Relaxed point defects in CoTaS4 (P21/m)

Each is one defect in a periodic cell, named by the atoms that it adds and removes. Nearby atoms may have rearranged, and its site needn't be the most stable one. Unless it was free, the lattice is the bulk crystal's, which may come from another functional.

One S vacancy (Co12S47Ta12), relaxed in r2SCAN+rVV10:
71
Lattice="-0.0517 0 11.6063 0.0259 -10.0538 -5.8032 11.3817 -20.1075 -17.2328" pbc="T T T"
S 10.916 -29.323 -18.353
S 10.912 -25.976 -18.348
S 10.905 -22.608 -18.315
Co 9.909 -24.309 -17.207
S 9.241 -25.977 -15.758
S 9.253 -22.626 -15.75
S 8.197 -24.288 -12.974
S 8.186 -20.941 -12.969
S 8.186 -17.598 -12.969
S 10.879 -25.985 -12.512
S 10.886 -22.617 -12.545
Co 9.883 -24.284 -11.404
Ta 7.432 -22.62 -11.405
Co 9.893 -20.942 -11.421
Ta 7.437 -19.27 -11.399
Co 9.893 -17.598 -11.421
Ta 7.432 -15.919 -11.405
S 6.157 -17.596 -10.137
S 6.195 -14.235 -10.129
S 9.215 -22.616 -9.955
S 9.227 -25.967 -9.947
S 9.219 -19.27 -9.95
S 8.171 -24.305 -7.171
S 8.254 -20.941 -7.173
S 8.254 -17.599 -7.173
S 2.059 -10.843 -7.237
S 5.232 -19.27 -7.092
S 5.212 -15.918 -7.104
S 5.178 -12.555 -7.096
S 5.171 -9.216 -7.088
Ta 3.932 -14.24 -5.832
Co 1.474 -12.572 -5.788
Ta 3.884 -10.884 -5.827
Ta 3.884 -7.548 -5.827
Co 1.496 -9.216 -5.725
Ta 7.407 -22.61 -5.627
Ta 7.486 -19.27 -5.632
Ta 7.407 -15.929 -5.627
Co 9.846 -21.008 -5.538
Co 9.846 -17.531 -5.538
S 6.177 -20.933 -4.348
S 6.177 -17.606 -4.348
S 6.169 -14.251 -4.325
S 3.181 -12.575 -4.256
S 6.131 -10.889 -4.334
S 3.181 -5.857 -4.256
S 9.245 -19.27 -4.16
S 3.172 -9.216 -4.227
S 2.141 -10.89 -1.472
S 2.141 -7.542 -1.472
S 2.125 -4.186 -1.468
S 5.152 -15.931 -1.293
S 5.186 -12.567 -1.301
Ta 3.906 -14.246 -0.029
Co 1.458 -12.563 -0.001
Ta 3.92 -10.888 -0.023
Co 1.463 -9.216 -0.003
Ta 3.92 -7.544 -0.023
Co 1.458 -5.869 -0.001
S 0.466 -10.887 1.125
S 0.466 -7.545 1.125
S 0.463 -4.205 1.136
S 0.449 -0.833 1.14
S 3.168 -12.561 1.542
S 3.167 -9.216 1.545
S 3.168 -5.871 1.542
S 2.099 -4.192 4.335
S 2.007 -7.589 4.369
Co 1.422 -5.86 5.819
S 0.423 -7.545 6.943
S 0.437 -4.173 6.94
